Relaxed structures from a DFT study of the reaction H* + H* → H2(g) (recombinative desorption) at two bonded surface atoms (Ga-H and N-H) on otherwise clean GaN(10-10), with one In atom in the nearest like top site that isn't bonded to the site

They can include metastable forms and reference structures, such as a clean host or a free molecule. Learned potentials proposed many of the starting structures, and made any amorphous part.

A slab (Ga47H18InN48), relaxed in r2SCAN+rVV10 with the first 48 atoms held:
114
Lattice="12.7076 0 0 0 10.3482 0 0 0 22.5" pbc="T T F"
H 0 4.658 6
H 3.177 4.658 6
H 6.354 4.658 6
H 9.531 4.658 6
H 0 9.832 6
H 3.177 9.832 6
H 6.354 9.832 6
H 9.531 9.832 6
H 0 2.281 6.529
H 3.177 2.281 6.529
H 6.354 2.281 6.529
H 9.531 2.281 6.529
H 0 7.455 6.529
H 3.177 7.455 6.529
H 6.354 7.455 6.529
H 9.531 7.455 6.529
Ga 0 0 7.483
Ga 3.177 0 7.483
Ga 6.354 0 7.483
Ga 9.531 0 7.483
N 0 1.949 7.483
N 3.177 1.949 7.483
N 6.354 1.949 7.483
N 9.531 1.949 7.483
Ga 0 5.174 7.483
Ga 3.177 5.174 7.483
Ga 6.354 5.174 7.483
Ga 9.531 5.174 7.483
N 0 7.123 7.483
N 3.177 7.123 7.483
N 6.354 7.123 7.483
N 9.531 7.123 7.483
Ga 1.589 2.587 8.4
Ga 4.765 2.587 8.4
Ga 7.942 2.587 8.4
Ga 11.119 2.587 8.4
N 1.589 4.536 8.4
N 4.765 4.536 8.4
N 7.942 4.536 8.4
N 11.119 4.536 8.4
Ga 1.589 7.761 8.4
Ga 4.765 7.761 8.4
Ga 7.942 7.761 8.4
Ga 11.119 7.761 8.4
N 1.589 9.71 8.4
N 4.765 9.71 8.4
N 7.942 9.71 8.4
N 11.119 9.71 8.4
N 1.598 1.935 10.231
N 4.765 1.926 10.21
N 7.932 1.929 10.219
N 11.12 1.929 10.219
Ga 1.587 5.126 10.247
Ga 4.762 5.135 10.236
Ga 7.943 5.128 10.242
N 1.589 7.091 10.218
N 4.766 7.096 10.218
N 7.942 7.093 10.219
N 11.118 7.092 10.219
Ga 1.588 10.32 10.242
Ga 4.767 10.316 10.24
Ga 7.943 10.315 10.243
Ga 11.118 10.313 10.243
Ga 11.123 5.127 10.253
Ga 0.007 2.583 11.124
Ga 6.33 2.566 11.139
Ga 9.522 2.58 11.101
Ga -0.001 7.761 11.1
Ga 3.175 7.771 11.092
Ga 6.356 7.77 11.096
Ga 9.531 7.761 11.103
N 3.177 9.697 11.148
Ga 3.201 2.57 11.158
N 0.009 4.524 11.187
N 3.183 4.519 11.177
N 6.341 4.514 11.159
N 9.528 4.519 11.169
N -0.001 9.693 11.151
N 6.356 9.7 11.159
N 9.531 9.697 11.162
N 3.3 1.897 12.977
N 6.353 1.924 12.992
N 9.506 1.902 12.99
N 12.619 1.873 12.975
Ga 6.391 5.125 13.018
Ga 3.142 5.152 13.033
N 3.181 7.096 12.982
N 6.358 7.066 12.986
N 9.526 7.074 12.992
N 12.705 7.102 12.991
Ga 9.527 5.133 13.092
Ga 0.001 5.155 13.108
Ga 3.199 10.318 13.061
Ga 6.364 10.329 13.084
Ga 9.527 10.306 13.089
Ga 12.683 10.291 13.067
Ga 7.927 2.72 13.63
Ga 11.077 2.728 13.623
Ga 1.591 7.915 13.643
Ga 4.776 7.912 13.598
Ga 7.94 7.9 13.629
Ga 11.109 7.897 13.636
In 1.608 2.667 13.938
N 4.768 4.499 13.863
N 7.933 4.517 13.902
N 11.118 4.518 13.9
N 1.591 9.72 13.876
N 4.777 9.685 13.874
N 7.941 9.685 13.892
N 11.109 9.682 13.904
Ga 4.812 2.519 14.027
N 1.601 4.706 14.017
H 4.776 4.818 14.831
H 4.788 2.147 15.532

A slab (Ga47H16InN48), relaxed in r2SCAN+rVV10 with the first 48 atoms held:
112
Lattice="12.7076 0 0 0 10.3482 0 0 0 22.5" pbc="T T F"
H 0 4.658 6
H 3.177 4.658 6
H 6.354 4.658 6
H 9.531 4.658 6
H 0 9.832 6
H 3.177 9.832 6
H 6.354 9.832 6
H 9.531 9.832 6
H 0 2.281 6.529
H 3.177 2.281 6.529
H 6.354 2.281 6.529
H 9.531 2.281 6.529
H 0 7.455 6.529
H 3.177 7.455 6.529
H 6.354 7.455 6.529
H 9.531 7.455 6.529
Ga 0 0 7.483
Ga 3.177 0 7.483
Ga 6.354 0 7.483
Ga 9.531 0 7.483
N 0 1.949 7.483
N 3.177 1.949 7.483
N 6.354 1.949 7.483
N 9.531 1.949 7.483
Ga 0 5.174 7.483
Ga 3.177 5.174 7.483
Ga 6.354 5.174 7.483
Ga 9.531 5.174 7.483
N 0 7.123 7.483
N 3.177 7.123 7.483
N 6.354 7.123 7.483
N 9.531 7.123 7.483
Ga 1.589 2.587 8.4
Ga 4.765 2.587 8.4
Ga 7.942 2.587 8.4
Ga 11.119 2.587 8.4
N 1.589 4.536 8.4
N 4.765 4.536 8.4
N 7.942 4.536 8.4
N 11.119 4.536 8.4
Ga 1.589 7.761 8.4
Ga 4.765 7.761 8.4
Ga 7.942 7.761 8.4
Ga 11.119 7.761 8.4
N 1.589 9.71 8.4
N 4.765 9.71 8.4
N 7.942 9.71 8.4
N 11.119 9.71 8.4
N 1.589 1.927 10.227
N 4.765 1.927 10.218
N 7.942 1.921 10.214
N 11.12 1.927 10.218
Ga 1.588 5.131 10.249
Ga 4.762 5.129 10.25
Ga 7.942 5.133 10.245
Ga 11.123 5.129 10.25
N 1.588 7.095 10.219
N 4.766 7.094 10.219
N 7.942 7.097 10.22
N 11.118 7.094 10.219
Ga 1.588 10.311 10.244
Ga 4.767 10.312 10.243
Ga 7.942 10.305 10.246
Ga 11.118 10.312 10.243
Ga 0.002 2.585 11.125
Ga 3.175 2.585 11.125
Ga 6.357 2.583 11.1
Ga 9.528 2.583 11.1
Ga -0.001 7.761 11.101
Ga 3.178 7.761 11.101
Ga 6.353 7.761 11.104
Ga 9.532 7.761 11.104
N 0.006 4.523 11.181
N 3.17 4.523 11.181
N 6.354 4.519 11.163
N 9.53 4.52 11.163
N 3.179 9.693 11.153
N 6.353 9.696 11.164
N 9.532 9.696 11.164
N 12.706 9.693 11.153
N 3.264 1.872 12.975
N 6.379 1.9 12.988
N 9.506 1.9 12.987
N 12.621 1.872 12.975
N 3.183 7.103 12.989
N 6.357 7.076 12.992
N 9.528 7.076 12.992
N 12.701 7.104 12.989
Ga 6.356 5.135 13.084
Ga 9.528 5.135 13.084
Ga 3.181 5.158 13.097
Ga 12.704 5.158 13.097
Ga 3.2 10.29 13.069
Ga 6.358 10.304 13.09
Ga 9.526 10.304 13.09
Ga 12.685 10.29 13.069
Ga 4.807 2.727 13.622
Ga 7.942 2.734 13.636
Ga 11.077 2.727 13.622
Ga 1.588 7.905 13.649
Ga 4.776 7.898 13.638
Ga 7.942 7.895 13.635
Ga 11.109 7.899 13.638
N 4.768 4.517 13.893
N 7.942 4.523 13.898
N 11.117 4.517 13.893
N 1.589 9.714 13.882
N 4.776 9.685 13.905
N 7.942 9.684 13.897
N 11.109 9.685 13.905
In 1.589 2.69 13.953
N 1.589 4.719 14.012
